Relaxed point defects in Zr3NbC4 (R-3m)

Each is one defect in a periodic cell, named by the atoms that it adds and removes. Nearby atoms may have rearranged, and its site needn't be the most stable one. Unless it was free, the lattice is the bulk crystal's, which may come from another functional.

One interstitial H atom (C28HNb7Zr21), relaxed in r2SCAN with the lattice free:
57
Lattice="-1.6465 -8.5374 -0.0072 4.9416 -14.2294 -0.0116 -8.2354 23.7247 10.782" pbc="T T T"
H 3.294 -14.146 1.012
C 1.652 -18.018 1.355
C 1.647 -12.336 1.364
C 0.007 -9.488 1.357
C -1.645 -6.645 1.368
C 1.645 -6.638 1.359
C -0.006 -3.789 1.364
C -1.646 -0.99 1.381
Zr 0.003 -13.277 2.713
Zr 1.647 -10.429 2.716
Zr -0.001 -7.584 2.719
Zr -1.644 -4.733 2.719
Zr -3.31 -1.898 2.738
Zr 0.018 -1.897 2.743
Zr -1.647 0.993 2.817
C 0.008 -11.378 4.111
C -1.644 -8.531 4.116
C 0 -5.686 4.117
C -1.643 -2.838 4.11
C -3.299 0 4.122
C -1.648 2.86 4.13
C -3.297 5.698 4.124
Nb -1.627 -6.64 5.386
Nb -0.008 -3.795 5.374
Nb -1.647 -0.949 5.386
Nb -3.318 1.918 5.388
Nb -1.643 4.733 5.377
Nb -4.941 4.757 5.377
Nb -3.278 7.599 5.378
C -1.643 -4.737 6.626
C -3.295 -1.889 6.634
C -4.937 0.954 6.631
C -1.639 0.951 6.637
C -3.293 3.797 6.637
C -4.947 6.644 6.637
C -4.945 12.331 6.645
Zr -3.286 0.001 8.017
Zr -1.651 2.848 8.012
Zr -4.943 2.854 8.018
Zr -3.295 5.695 8.015
Zr -4.938 8.543 8.023
Zr -6.588 11.39 8.027
Zr -4.94 14.23 8.04
C -3.291 1.897 9.378
C -4.942 4.75 9.383
C -6.592 7.593 9.385
C -3.285 7.594 9.385
C -4.941 10.435 9.394
C -6.584 13.283 9.392
C -6.595 18.97 9.395
Zr -4.877 0.956 10.708
Zr -4.938 6.635 10.741
Zr -6.652 9.493 10.714
Zr -8.233 12.339 10.763
Zr -4.942 12.325 10.77
Zr -6.579 15.178 10.766
Zr -8.244 18.032 10.769
